Relaxed crystal structures

Fe2Co3Al (P-3m1), relaxed in PBEsol:
{"group": "P-3m1", "cell": {"a": 3.97, "c": 4.886}, "sites": [["Al", "1a", 0, 0, 0], ["Co", "1b", 0, 0, 0.5], ["Co", "2d", "1/3", "2/3", 0.1745], ["Fe", "2d", "1/3", "2/3", 0.671]]}
